Relaxed crystal structures

Sr2SnO4 (Cmce), relaxed in r2SCAN+rVV10:
{"group": "Cmce", "cell": {"a": 5.695, "b": 12.511, "c": 5.783}, "sites": [["Sr", "8f", 0, 0.1469, 0.4878], ["Sn", "4a", 0, 0, 0], ["O", "8e", 0.25, 0.4838, 0.25], ["O", "8f", 0, 0.1631, 0.0454]]}

SrSn3Te4 (R-3m), no spin, relaxed in r2SCAN+rVV10:
{"group": "R-3m", "cell": {"a": 4.539, "c": 89.193}, "sites": [["Te", "3a", 0, 0, 0], ["Sn", "6c", 0, 0, 0.0655], ["Te", "6c", 0, 0, 0.1262], ["Sn", "6c", 0, 0, 0.1869], ["Te", "6c", 0, 0, 0.2476], ["Sr", "6c", 0, 0, 0.3111], ["Te", "6c", 0, 0, 0.3782], ["Sn", "6c", 0, 0, 0.4393], ["Te", "3b", 0, 0, 0.5]]}

BaSr2Sn3O9 (C2), relaxed in r2SCAN+rVV10:
{"group": "C2", "cell": {"a": 9.942, "b": 5.78, "c": 14.037, "beta": 90.26}, "sites": [["Ba", "4c", 0.1667, 0, 0.3327], ["Sr", "2a", 0, 0.4987, 0], ["Sr", "2b", 0, 0.5064, 0.5], ["Sr", "4c", 0.1669, 0.0084, 0.8353], ["Sn", "4c", 0.0005, 0.5018, 0.7523], ["Sn", "4c", 0.1664, 0.0026, 0.082], ["Sn", "4c", 0.1665, 0.0009, 0.584], ["O", "2a", 0, 0.9345, 0], ["O", "2b", 0, 0.0616, 0.5], ["O", "4c", 0.0562, 0.2439, 0.1555], ["O", "4c", 0.0666, 0.7456, 0.6569], ["O", "4c", 0.0994, 0.2463, 0.6782], ["O", "4c", 0.1079, 0.7382, 0.1705], ["O", "4c", 0.1666, 0.4594, 0.3319], ["O", "4c", 0.1661, 0.5694, 0.8359], ["O", "4c", 0.2212, 0.2626, 0.9906], ["O", "4c", 0.2289, 0.7417, 0.4938]]}
